Relaxed surfaces of K4Mo3W3O20 (P21/m)

Miller indices refer to the conventional cell with roughly a = 12.8 Å, b = 7.6 Å, c = 9.0 Å, beta = 90.2°. A slab's termination, or an adsorbate's site, needn't be the most stable one. Unless it was free, the lattice is the bulk crystal's, which may come from another functional.

A (21-1) slab (40 K, 30 Mo, 200 O and 30 W atoms), relaxed in r2SCAN+rVV10+U with the first 88 atoms held:
300
Lattice="11.7797 0 0 2.0316 17.2421 0 0 0 38.968" pbc="T T F"
O 3.137 1.049 16.371
O 0.17 0.81 16.486
K 12.849 12.873 16.645
Mo 5.528 7.284 16.697
O 6.127 15.616 16.719
O 7.342 13.136 16.839
O 12.724 15.645 16.777
O 3.653 15.797 16.918
O 4.868 13.318 17.038
O 10.051 13.288 16.98
Mo 3.435 4.407 17.061
K 9.926 16.061 17.112
O 8.794 10.881 17.272
O 5.827 10.642 17.386
O 11.731 10.612 17.43
O 6.984 7.655 17.537
W 2.065 16.706 17.569
W 5.362 17.141 17.634
O 2.914 10.491 17.685
O 10.241 8.322 17.82
O 4.183 8.022 17.902
O 5.104 5.564 18.019
O 11.717 5.673 18.025
O 1.296 8.181 18.002
K 0.359 2.971 18.153
O 2.626 5.765 18.186
O 3.526 3.222 18.301
W 6.542 14.14 18.297
K 6.243 2.725 18.369
Mo 11.539 9.254 18.444
K 8.893 5.883 18.506
O 4.643 0.456 18.616
O 9.46 2.804 18.684
O 1.787 0.223 18.758
O 8.017 14.918 18.777
O 10.667 0.291 18.917
Mo 3.051 9.269 18.885
O 5.212 15.298 19.136
Mo 1.048 6.32 19.168
O 7.861 0.671 19.276
O 2.311 15.365 19.296
O 6.418 12.784 19.369
O 11.235 15.133 19.438
K 6.985 9.706 19.547
Mo 4.339 6.334 19.609
K 9.635 12.863 19.684
W 9.336 1.448 19.756
O 12.352 12.366 19.752
O 1.472 9.823 19.868
K 3.74 12.618 19.9
O 4.162 9.916 20.028
O 10.774 10.025 20.034
O 2.803 7.408 20.051
O 5.637 7.267 20.233
O 11.695 7.567 20.152
O 1.184 5.098 20.368
W 12.548 15.689 20.419
O 8.894 7.933 20.516
W 4.065 16.125 20.484
O 4.147 4.977 20.623
O 10.051 4.946 20.667
O 7.085 4.707 20.781
K 7.984 16.77 20.941
O 11.01 2.271 21.015
Mo 12.443 11.181 20.993
O 5.827 2.3 21.073
O 2.477 17.033 21.135
O 8.536 2.452 21.214
O 5.186 17.186 21.276
O 11.783 17.215 21.334
K 3.029 2.716 21.408
Mo 10.35 8.304 21.356
O 3.928 14.778 21.567
O 6.866 14.509 21.725
O 12.742 14.539 21.682
O 2.119 11.552 21.832
W 6.948 3.361 21.865
W 10.245 3.796 21.93
O 9.828 14.388 21.98
O 5.375 12.219 22.115
O 11.098 11.919 22.197
O 12.019 9.461 22.314
O 6.851 9.57 22.32
O 8.21 12.078 22.298
K 7.273 6.868 22.448
O 9.541 9.662 22.481
W 11.425 0.795 22.593
O 10.441 7.12 22.597
O 3.705 9.987 8.111
O 11.925 10.189 8.161
O 10.729 7.681 8.38
O 1.706 7.841 8.469
O 4.264 7.086 8.946
K 8.075 8.163 8.86
O 1.135 2.711 8.979
O 9.821 2.931 8.99
W 11.957 8.718 9.073
O 8.264 0.668 9.248
K 11.738 5.159 9.168
W 3.316 8.787 9.286
O 2.059 0.067 9.437
O 11.573 15.081 9.418
O 2.53 15.253 9.534
O 11.108 0.407 9.605
K 12.27 12.379 9.641
Mo 9.57 1.534 9.948
K 5.422 11.638 9.888
O 9.652 12.162 10.004
K 8.998 15.558 10.023
Mo 1.081 1.474 10.148
O 1.858 9.49 10.324
O 10.595 9.601 10.423
Mo 12.838 15.636 10.447
O 4.903 4.764 10.519
O 4.554 9.115 10.533
O 7.824 10.211 10.569
W 4.758 6.484 10.674
O 6.407 7.049 10.654
Mo 4.233 15.883 10.829
O 9.173 7.206 10.946
O 12.006 7.496 10.914
O 4.454 14.155 10.905
K 4.759 1.989 11.146
O 2.895 7.068 11.054
W 9.356 10.867 11.117
K 7.741 4.844 11.198
O 11.319 2.109 11.324
O 2.148 1.987 11.408
O 10.355 4.636 11.395
O 5.74 16.539 11.372
O 8.771 2.271 11.506
O 11.666 17.002 11.618
O 12.908 14.43 11.705
O 2.915 16.552 11.831
O 6.858 0.246 11.94
W 10.414 7.897 11.941
O 9.97 14.416 12.091
W 1.904 8.167 12.22
O 7.013 14.191 12.251
O 10.969 11.723 12.433
Mo 10.554 3.344 12.511
O 5.757 11.752 12.488
O 8.494 11.939 12.544
O 12.099 9.251 12.613
Mo 8.362 0.496 12.764
O 4.796 6.549 12.763
K 6.169 9.031 12.752
O 3.042 9.322 12.846
O 9.61 9.449 12.786
K 2.971 12.197 12.964
O 10.577 6.845 13.291
W 6.929 12.796 13.257
W 10.192 13.245 13.33
O 7.742 6.596 13.449
O 11.907 3.759 13.46
O 3.4 4.327 13.559
O 1.71 7.102 13.571
O 9.073 4.13 13.715
O 6.151 4.285 13.704
O 9.963 1.679 13.77
O 4.782 1.763 13.778
K 7.325 16.306 13.838
O 7.485 1.9 13.948
W 11.373 10.268 14.047
K 13.072 15.981 14.028
Mo 4.632 5.334 14.118
O 10.365 16.603 14.057
K 1.964 1.895 14.166
O 11.492 13.804 14.328
O 4.659 16.102 14.352
O 12.839 11.061 14.533
O 8.644 13.559 14.461
Mo 7.958 5.361 14.626
O 5.762 13.592 14.637
O 10.021 11.432 14.825
Mo 5.934 2.399 14.894
O 7.153 11.441 14.99
O 2.985 14.033 14.965
O 11.235 8.948 15.157
O 4.292 11.218 15.162
K 11.832 5.817 15.313
Mo 9.173 2.461 15.368
O 5.426 8.468 15.449
K 2.644 8.956 15.481
W 4.471 14.79 15.468
O 6.295 5.929 15.564
O 3.846 6.148 15.627
K 8.618 8.716 15.632
O 7.636 3.541 15.822
O 4.777 3.725 15.835
O 9.002 6.053 15.801
O 10.474 3.369 16.015
O 6.019 1.213 16.129
W 5.621 11.784 16.116
O 1.983 4.04 16.222
W 8.919 12.236 16.196
O 8.97 1.092 16.364
K 1.439 6.602 22.59
K 4.033 9.76 22.733
Mo 6.672 13.151 22.738
O 11.566 4.364 22.895
O 4.653 6.646 22.892
O 1.132 1.562 23.061
O 8.714 4.131 23.07
O 5.853 4.161 23.228
Mo 9.947 13.177 23.184
O 10.113 1.973 23.431
O 3.043 4.538 23.514
Mo 7.931 10.233 23.47
O 7.224 2.018 23.61
O 13.331 16.685 23.67
O 4.378 1.773 23.756
K 2.13 13.63 23.825
Mo 11.246 10.242 23.892
W 4.505 5.335 24.013
K 4.795 16.759 23.961
O 7.493 16.224 24.087
K 10.605 16.538 24.146
O 8.38 13.694 24.167
O 9.743 11.3 24.341
O 11.071 13.813 24.323
O 5.89 13.917 24.323
O 2.38 8.488 24.434
O 12.501 11.227 24.429
O 6.813 11.468 24.421
O 8.154 8.999 24.641
W 5.686 2.331 24.748
O 5.322 8.769 24.741
O 3.978 11.812 24.663
W 8.946 2.787 24.818
K 1.166 3.441 25.093
O 11.08 9.036 25.229
O 6.243 6.142 25.258
O 1.03 6.321 25.263
Mo 7.558 15.046 25.336
O 3.758 6.362 25.43
K 9.705 6.588 25.355
O 7.366 3.622 25.55
O 10.092 3.848 25.597
O 4.91 3.875 25.614
Mo 5.362 12.2 25.575
O 8.858 1.39 25.827
W 2.195 7.48 25.832
O 5.886 1.17 26.003
O 11.726 1.266 26.121
W 5.469 7.713 26.092
O 2.925 0.912 26.24
O 9.042 15.369 26.155
O 12.19 16.201 26.365
O 6.237 15.776 26.529
O 7.105 13.321 26.593
O 1.938 13.492 26.554
O 4.595 13.52 26.73
O 3.245 16.024 26.727
O 5.494 10.967 26.76
O 1.241 8.667 26.943
K 8.135 10.797 26.944
W 6.439 4.702 26.955
K 11.105 13.721 27.035
O 3.889 8.152 27.104
O 6.733 8.38 27.072
Mo 13.478 17.106 27.066
O 9.498 8.657 27.423
W 11.153 9.209 27.356
O 10.996 10.937 27.394
O 7.97 5.39 27.479
Mo 5.095 17.046 27.532
O 5.236 6.017 27.62
O 11.336 6.724 27.594
Mo 3.03 14.09 27.732
O 2.229 6.25 27.786
K 7.069 0.047 28.097
O 6.138 3.456 28.122
K 10.357 4.27 28.243
Mo 6.314 14.052 28.193
O 1.532 0.569 28.534
O 4.234 0.472 28.59
O 4.8 15.179 28.591
O 10.776 0.48 28.673
O 13.513 15.24 28.69
W 12.606 7.034 28.833
O 7.64 14.895 28.861
W 3.944 6.933 28.973
K 4.068 10.429 28.992
O 3.058 12.906 28.958
O 11.702 8.776 29.106
O 6.087 12.628 29.114
K 7.835 7.482 29.173
O 2.475 7.93 29.586
O 5.206 7.966 29.609
O 11.802 2.816 29.796
K 4.036 2.924 29.783
O 10.87 16.049 29.771
Mo 0.655 1.25 30.048
O 3.956 5.518 29.971
O 12.171 5.935 30.073
Mo 12.538 15.92 30.144
O 2.037 1.507 31.018
O 11.374 0.092 31.106
O 12.642 14.666 31.265

A (221) slab (32 K, 24 Mo, 160 O and 24 W atoms), relaxed in r2SCAN+rVV10+U with the first 96 atoms held:
240
Lattice="14.8453 0 0 -3.8325 19.1944 0 0 0 28.1713" pbc="T T F"
O 3.437 15.205 11.821
O 13.668 0.898 11.866
Mo 6.245 12.964 12.019
Mo 8.126 3.387 12.076
O 7.197 8.102 12.081
O 10.847 1.283 12.169
K 8.735 10.417 12.213
O 6.13 11.26 12.231
O -1.565 12.883 12.23
K 10.784 14.104 12.172
O 0.822 15.734 12.233
W -1.908 17.752 12.21
O 2.666 6.178 12.348
Mo 2.974 13.01 12.323
O 12.525 3.467 12.437
W 11.611 8.312 12.406
O 2.664 17.724 12.388
W 9.66 17.929 12.462
W 0.742 1.635 12.648
O 7.737 1.84 12.722
W -1.21 11.253 12.704
O -2.123 16.098 12.672
Mo 7.428 6.555 12.787
O 7.735 13.387 12.761
W 12.309 1.813 12.9
O 9.579 3.831 12.876
K -0.383 5.461 12.938
O 11.967 6.681 12.88
O 4.272 8.305 12.878
K 1.667 9.148 12.896
O -0.445 18.282 12.94
O 3.205 11.462 13.028
Mo 2.276 16.178 13.033
Mo 4.157 6.601 13.091
O -3.266 18.667 13.243
O 6.964 4.36 13.288
O -1.448 9.126 13.399
O 5.036 13.613 13.405
O 9.735 16.46 13.381
K 5.236 0.878 13.458
O 2.23 1.769 13.526
O 0.269 11.392 13.597
O 8.879 6.609 13.681
O 2.49 14.093 13.84
K 7.093 15.819 13.904
O 8.916 18.998 13.903
O 4.302 4.555 14.005
O 14.352 2.036 14.106
O 10.882 9.039 14.065
O 6.086 6.52 14.167
O 12.485 11.272 14.268
K -0.538 14.45 14.267
O 4.066 16.176 14.331
O 1.509 4.466 14.49
O 8.157 9.306 14.645
O 6.286 18.878 14.574
K 5.152 10.197 14.713
O 11.836 1.949 14.772
O 11.665 13.81 14.79
O 1.519 16.656 14.766
O 3.423 6.715 14.883
O 9.821 11.603 14.928
Mo 6.231 4.474 15.081
Mo 4.279 14.092 15.138
O 3.351 18.807 15.143
K 10.77 5.614 15.234
O 7 11.987 15.231
K 8.721 1.927 15.275
O 6.116 2.77 15.293
O 13.266 4.394 15.292
O 0.808 7.244 15.295
W 12.924 9.262 15.272
Mo 2.96 4.52 15.385
O 2.65 9.235 15.45
O -1.18 16.883 15.41
W 9.646 9.44 15.524
O 8.678 14.171 15.499
W 7.765 19.016 15.468
O 12.708 7.608 15.734
W 11.741 12.34 15.709
W 13.622 2.763 15.766
O 7.721 4.897 15.823
O 3.891 12.545 15.784
Mo 3.581 17.259 15.848
O 5.733 14.536 15.938
O 8.121 17.386 15.942
O 0.425 19.009 15.94
K 1.653 0.658 15.958
O -0.459 9.792 16.002
W 8.463 12.517 15.962
K 10.616 16.165 15.999
O 3.191 2.973 16.09
Mo 2.262 7.688 16.095
Mo 0.31 17.306 16.152
O 11.565 10.177 16.305
O 3.118 15.064 16.35
O 8.626 12.076 7.68
O 8.482 2.4 7.778
K 10.908 13.309 7.87
O 5.419 2.491 8.071
O -0.133 6.838 8.185
O -2.434 18.327 8.214
O 1.49 8.883 8.298
O 10.119 16.959 8.365
O 11.866 6.976 8.514
O 11.329 2.483 8.586
O 0.733 11.623 8.624
O 7.337 4.588 8.738
O 5.356 14.576 8.728
O 1.555 1.869 8.801
K -0.223 3.907 8.929
O -1.13 9.344 8.92
Mo 9.73 1.977 9.013
Mo 6.8 2.672 9.013
K 9.083 7.969 9.003
O 7.14 16.764 8.988
K 8.505 18.979 9.034
O 10.918 9.823 9.08
O -2.654 15.316 9.102
O 4.711 5.16 9.23
O 8.535 14.426 9.165
O 2.458 14.881 9.166
O 9.87 0.291 9.316
O 3.922 0.539 9.347
O 1.782 5.432 9.31
W 1.723 7.193 9.346
W 13.376 7.192 9.343
O -2.235 11.963 9.35
W -3.255 16.937 9.255
W 2.212 0.392 9.406
O 6.552 7.195 9.355
Mo 8.293 11.936 9.367
W 0.796 10.138 9.489
Mo 6.98 15.159 9.517
O 7.218 1.083 9.644
K 2.038 18.036 9.615
O 7.812 10.293 9.688
K -0.292 13.823 9.844
Mo 6.229 5.587 9.87
O 3.316 7.626 9.86
W 12.36 10.319 9.885
O 4.253 16.749 9.931
Mo 3.96 15.053 9.953
O 6.792 12.837 10.173
O 9.718 12.234 10.334
O -1.49 17.578 10.346
O 9.127 3.006 10.42
O 13.425 5.756 10.371
K 5.19 9.331 10.472
O 0.575 7.801 10.607
O 2.157 10.288 10.56
O 6.36 3.386 10.713
K 10.912 5.127 10.917
O 12.686 8.331 10.853
O 4.33 13.169 10.933
K 3.249 3.945 10.965
O 10.893 17.407 10.972
O -0.514 10.573 11.056
O 1.58 0.562 11.184
O 6.402 15.175 11.234
O 7.943 5.473 11.269
O 1.523 12.983 11.445
O 8.221 17.756 11.521
O 10.096 8.181 11.565
O 0.681 3.06 11.668
O 5.394 5.997 11.732
O 11.829 10.472 11.746
K 5.213 18.573 11.798
O 13.404 0.603 16.425
O 4.993 5.078 16.439
K 1.343 11.696 16.373
O 9.706 8.015 16.503
O 0.292 2.894 16.607
O -1.666 12.514 16.65
O 5.033 17.286 16.727
O 2.445 5.602 16.902
O 0.153 15.095 16.937
O 8.808 10.513 16.987
O 10.902 0.502 17.115
K 7.139 7.13 17.206
O 10.507 12.862 17.199
O 2.225 17.1 17.238
O 12.547 2.744 17.318
K -0.524 5.948 17.254
O 4.028 7.689 17.458
O 8.231 0.787 17.611
O 9.813 3.273 17.564
K 5.197 1.744 17.7
O 11.808 5.319 17.8
O 1.261 8.069 17.751
O 8.045 12.691 17.825
O -3.163 18.035 17.838
O -0.237 17.432 17.999
O 2.302 13.52 18.24
Mo 2.595 15.217 18.218
W 12.873 0.756 18.286
O 7.071 3.449 18.312
Mo 4.159 5.488 18.301
K 6.847 16.446 18.327
O 2.576 0.782 18.483
O 3.169 9.992 18.527
K 4.518 12.234 18.556
W 9.592 0.936 18.682
Mo -0.424 15.111 18.654
O 3.836 3.88 18.816
W 8.665 3.882 18.825
W 11.857 3.883 18.828
O 6.465 10.536 18.825
W 8.175 10.683 18.765
Mo -1.738 18.333 18.804
O 8.79 18.306 18.822
O 8.606 5.643 18.861
O 5.677 5.915 18.941
O 0.518 10.784 18.855
W 9.81 13.332 18.916
O 4.097 15.388 19.005
O -1.98 15.844 19.006
O 14.315 1.252 19.091
K -1.95 11.29 19.137
O 9.209 14.953 19.07
K 1.304 3.106 19.168
K 10.611 7.168 19.243
Mo 3.587 8.403 19.158
Mo 0.658 9.098 19.158
O -0.585 13.506 19.183
O 11.518 1.731 19.251
O 3.051 6.487 19.434
O 8.832 9.206 19.37
O 1.199 15.693 19.443
O 5.822 18.646 19.547
O -0.941 8.592 19.585
O 13.367 4.099 19.657
O 11.282 13.31 19.807
O 8.897 2.192 19.874
O 10.52 4.237 19.986
O 8.989 11.942 19.957
O 4.969 8.584 20.101
K 10.492 16.96 20.302
O 1.906 8.675 20.393
O -2.071 18.194 20.491

A (010) slab (16 K, 12 Mo, 80 O and 12 W atoms), relaxed in r2SCAN+rVV10+U:
120
Lattice="9.025 0 0 -0.023 12.7699 0 0 0 31.3203" pbc="T T F"
O 6.353 4.05 7.041
O 7.363 10.395 7.097
O 7.082 0.163 8.212
O 4.903 11.14 8.24
O 8.774 4.784 8.316
O 6.597 6.547 8.255
W 7.065 4.631 8.477
Mo 6.591 11.034 8.451
O 7.122 2.859 9.41
O 6.493 9.216 9.416
O 0.268 1.041 9.755
Mo 7.136 1.074 9.836
O 4.355 7.453 9.853
W 6.391 7.456 9.859
O 5.474 0.866 10.217
O 6.085 5.19 10.17
O 7.442 11.612 10.174
K 3.95 3.029 10.284
K 0.497 9.387 10.429
O 8.02 7.243 10.454
K 3.719 11.584 10.716
K 0.773 5.235 10.818
O 1.984 7.44 11.238
O 2.602 1.047 11.254
Mo 0.884 1.172 11.437
W 3.69 7.588 11.586
O 7.691 0.86 11.66
O 0.629 2.837 11.815
O 5.797 7.147 11.78
O 3.816 5.403 11.905
O 3.903 9.291 11.874
O 0.651 11.87 11.873
O 5.839 3.335 12.149
W 6.08 5.066 12.109
Mo 7.384 11.521 12.134
O 7.546 9.801 12.178
O 5.717 11.783 12.442
O 7.757 5.243 12.493
O 1.066 9.694 13.533
O 2.962 11.676 13.526
O 1.479 5.282 13.551
O 1.057 0.944 13.704
O 3.342 3.259 13.666
W 3.18 4.977 13.688
O 3.493 7.283 13.67
Mo 1.277 11.39 13.659
K 8.626 7.448 13.833
O 8.083 11.897 13.822
K 4.856 1.123 13.861
O 5.396 5.395 13.871
K 8.156 3.149 14.009
K 5.404 9.641 14.042
Mo 1.317 1.201 15.513
O 3.579 5.425 15.528
W 3.197 7.607 15.53
O 0.874 11.782 15.491
O 6.012 11.881 15.518
O 7.507 5.427 15.566
O 3.335 9.34 15.613
O 7.831 9.862 15.589
O 1.171 2.908 15.731
O 5.667 3.43 15.708
O 2.99 0.889 15.802
O 8.128 0.987 15.829
W 5.805 5.163 15.79
O 1.495 7.343 15.754
O 5.423 7.345 15.792
Mo 7.685 11.569 15.808
K 3.598 3.129 17.278
K 0.846 9.621 17.311
O 3.606 7.375 17.449
O 0.919 0.873 17.498
K 0.376 5.321 17.488
K 4.146 11.647 17.459
W 5.822 7.793 17.633
O 7.945 11.826 17.617
Mo 7.725 1.38 17.661
O 5.509 5.487 17.651
O 5.66 9.511 17.655
O 6.04 1.094 17.794
O 7.936 3.075 17.788
O 7.523 7.488 17.769
O 1.245 7.527 18.827
O 3.285 0.987 18.878
O 1.456 2.969 19.142
Mo 1.618 1.249 19.187
W 2.922 7.703 19.211
O 3.163 9.435 19.171
O 8.351 0.9 19.447
O 5.098 3.479 19.446
O 5.186 7.367 19.416
O 3.205 5.623 19.541
O 8.372 9.933 19.505
W 5.312 5.182 19.734
O 1.311 11.91 19.66
Mo 8.118 11.598 19.883
O 7.017 5.33 20.083
O 6.4 11.723 20.066
K 8.229 7.535 20.503
K 5.283 1.186 20.605
K 8.505 3.383 20.891
O 0.982 5.526 20.866
K 5.052 9.741 21.037
O 1.56 1.158 21.147
O 3.528 11.904 21.103
O 2.917 7.58 21.151
W 2.611 5.314 21.461
O 4.647 5.317 21.468
Mo 1.866 11.696 21.484
O 8.734 11.729 21.566
O 2.509 3.553 21.905
O 1.88 9.911 21.91
W 1.937 8.139 22.843
Mo 2.411 1.736 22.869
O 0.228 7.986 23.005
O 4.099 1.63 23.08
O 2.405 6.223 23.065
O 1.92 12.607 23.108
O 1.639 2.375 24.224
O 2.649 8.72 24.279

A (010) slab (24 K, 18 Mo, 120 O and 18 W atoms), relaxed in r2SCAN+rVV10+U:
180
Lattice="9.025 0 0 -0.023 12.7699 0 0 0 38.8907" pbc="T T F"
O 6.333 4.048 7.021
O 7.413 10.38 7.097
O 7.161 0.177 8.19
O 6.528 6.566 8.224
O 4.949 11.193 8.183
O 8.745 4.852 8.272
W 7.04 4.664 8.445
Mo 6.631 11.069 8.422
O 7.176 2.886 9.391
O 6.442 9.241 9.404
O 0.328 1.029 9.738
Mo 7.187 1.106 9.815
O 4.299 7.459 9.845
W 6.343 7.483 9.831
O 6.036 5.179 10.13
O 5.521 0.875 10.159
O 7.483 11.599 10.156
K 3.938 3.017 10.276
O 7.98 7.246 10.395
K 0.493 9.378 10.411
K 3.772 11.556 10.683
K 0.761 5.222 10.784
O 2.659 1.007 11.246
O 1.941 7.435 11.253
Mo 0.941 1.145 11.422
O 7.726 0.884 11.627
W 3.651 7.575 11.586
O 5.772 7.153 11.745
O 0.704 2.815 11.801
O 3.782 5.418 11.897
O 3.871 9.277 11.883
O 0.676 11.878 11.876
O 5.823 3.338 12.128
W 6.064 5.067 12.06
Mo 7.416 11.521 12.1
O 7.553 9.803 12.183
O 7.743 5.244 12.434
O 5.755 11.811 12.416
O 1.076 9.707 13.516
O 3.007 11.651 13.541
O 3.343 3.267 13.626
O 1.451 5.263 13.561
O 1.128 0.928 13.728
W 3.156 4.98 13.69
O 3.441 7.274 13.698
Mo 1.318 11.396 13.682
O 5.38 5.419 13.818
K 8.683 7.439 13.839
O 8.116 11.918 13.794
K 4.816 1.121 13.891
K 8.213 3.149 13.955
K 5.349 9.657 14.021
O 7.529 5.402 15.434
O 6.013 11.867 15.429
Mo 1.329 1.214 15.547
O 3.597 5.404 15.528
O 0.893 11.759 15.502
O 5.646 3.432 15.639
W 3.197 7.579 15.578
O 3.323 9.309 15.646
O 7.855 9.877 15.55
O 1.208 2.922 15.714
W 5.832 5.158 15.692
Mo 7.684 11.582 15.718
O 8.165 0.966 15.769
O 5.416 7.323 15.756
O 2.989 0.875 15.898
O 1.501 7.302 15.85
O 0.862 0.945 17.534
O 5.95 1.2 17.526
K 0.342 5.357 17.544
O 3.671 7.359 17.507
O 7.617 7.601 17.54
O 5.656 9.554 17.507
Mo 7.643 1.474 17.566
K 3.778 2.963 17.554
O 7.89 3.161 17.552
O 5.686 5.474 17.592
W 5.903 7.851 17.551
K 0.686 9.42 17.566
K 4.12 11.701 17.554
O 7.843 11.841 17.576
O 1.471 7.302 19.125
O 3.047 0.888 19.171
O 8.116 0.971 19.346
Mo 1.356 1.173 19.318
O 5.394 7.353 19.347
O 1.215 2.887 19.388
W 3.17 7.58 19.351
O 3.31 9.308 19.378
O 5.692 3.462 19.513
W 5.832 5.19 19.54
O 3.608 5.417 19.544
O 7.787 9.883 19.503
O 0.886 11.799 19.544
Mo 7.646 11.597 19.573
O 5.955 11.882 19.72
O 7.531 5.468 19.766
O 1.159 0.929 21.315
K 4.882 1.069 21.337
K 8.316 3.35 21.325
W 3.098 4.918 21.339
O 3.316 7.295 21.299
K 8.66 7.413 21.347
O 1.112 9.609 21.338
K 5.224 9.806 21.337
Mo 1.359 11.296 21.325
O 3.346 3.216 21.384
O 1.385 5.169 21.351
O 5.331 5.411 21.384
O 3.052 11.57 21.364
O 8.14 11.825 21.357
O 7.501 5.467 23.04
O 6.013 11.895 22.993
O 3.586 5.447 23.135
O 0.837 11.804 23.122
Mo 1.317 1.188 23.173
O 5.679 3.461 23.245
W 3.17 7.612 23.198
O 7.794 9.848 23.177
O 1.147 2.893 23.34
W 5.805 5.191 23.313
O 3.356 9.338 23.252
Mo 7.673 11.556 23.344
O 8.109 1.011 23.389
O 5.405 7.366 23.363
O 2.989 0.903 23.462
O 1.473 7.368 23.457
K 3.653 3.113 24.87
K 0.789 9.621 24.935
K 4.186 11.649 25
O 0.886 0.852 25.096
K 0.319 5.331 25.052
O 3.622 7.351 25.072
Mo 7.684 1.374 25.208
O 5.561 5.496 25.192
W 5.846 7.79 25.2
O 7.874 11.842 25.163
O 5.995 1.119 25.349
O 7.551 7.507 25.329
O 5.659 9.503 25.265
O 7.926 3.063 25.375
O 3.247 0.959 26.475
O 1.259 7.526 26.457
O 1.449 2.967 26.708
Mo 1.586 1.249 26.791
W 2.938 7.703 26.831
O 3.178 9.432 26.763
O 8.326 0.892 27.015
O 5.131 3.493 27.008
O 5.22 7.352 26.993
O 3.23 5.617 27.146
O 8.298 9.955 27.09
W 5.351 5.195 27.305
O 1.276 11.886 27.264
Mo 8.061 11.625 27.469
O 7.061 5.335 27.637
O 6.343 11.763 27.644
K 8.241 7.548 28.107
K 5.23 1.214 28.208
K 8.509 3.392 28.48
O 1.022 5.524 28.496
K 5.064 9.753 28.615
O 1.519 1.171 28.735
O 3.481 11.895 28.732
O 2.966 7.591 28.761
O 4.703 5.311 29.045
W 2.659 5.287 29.06
Mo 1.815 11.664 29.076
O 8.674 11.741 29.153
O 2.56 3.529 29.486
O 1.826 9.884 29.5
W 1.962 8.106 30.446
Mo 2.371 1.701 30.469
O 0.257 7.918 30.619
O 4.053 1.577 30.708
O 2.474 6.204 30.667
O 1.841 12.593 30.701
O 1.589 2.39 31.793
O 2.669 8.722 31.869
